Relaxed crystal structures

HgMoTe2 (P63/mmc), relaxed in r2SCAN+rVV10:
{"group": "P6_3/mmc", "cell": {"a": 3.525, "c": 19.928}, "sites": [["Hg", "2a", 0, 0, 0], ["Mo", "2b", 0, 0, 0.25], ["Te", "4f", "1/3", "2/3", 0.1596]]}

Hg4Be3SnTe8 (P-4), relaxed in r2SCAN+rVV10:
{"group": "P-4", "cell": {"a": 6.21, "c": 12.674}, "sites": [["Sn", "1a", 0, 0, 0], ["Be", "1d", 0.5, 0.5, 0.5], ["Be", "2g", 0, 0.5, 0.2693], ["Hg", "1b", 0, 0, 0.5], ["Hg", "1c", 0.5, 0.5, 0], ["Hg", "2g", 0, 0.5, 0.7301], ["Te", "4h", 0.2333, 0.2864, 0.1537], ["Te", "4h", 0.7023, 0.7539, 0.615]]}

HgBeTe2 (P-4m2), relaxed in r2SCAN+rVV10:
{"group": "P-4m2", "cell": {"a": 4.238, "c": 6.248}, "sites": [["Be", "1a", 0, 0, 0], ["Hg", "1c", 0.5, 0.5, 0.5], ["Te", "2g", 0, 0.5, 0.2081]]}

HgBeTe2 (P-42c), relaxed in r2SCAN+rVV10:
{"group": "P-42c", "cell": {"a": 6.128, "c": 11.884}, "sites": [["Be", "2e", 0, 0, 0], ["Be", "2d", 0, 0.5, 0.25], ["Hg", "2f", 0.5, 0.5, 0], ["Hg", "2b", 0.5, 0, 0.25], ["Te", "8n", 0.203, 0.2546, 0.1244]]}

HgBeTe2 (I-42d), relaxed in r2SCAN+rVV10:
{"group": "I-42d", "cell": {"a": 6.12, "c": 35.707}, "sites": [["Be", "4a", 0, 0, 0], ["Be", "8c", 0, 0, 0.1645], ["Hg", "4b", 0, 0, 0.5], ["Hg", "8c", 0, 0, 0.3297], ["Te", "16e", 0.197, 0.259, 0.0414], ["Te", "8d", 0.7824, 0.25, 0.125]]}
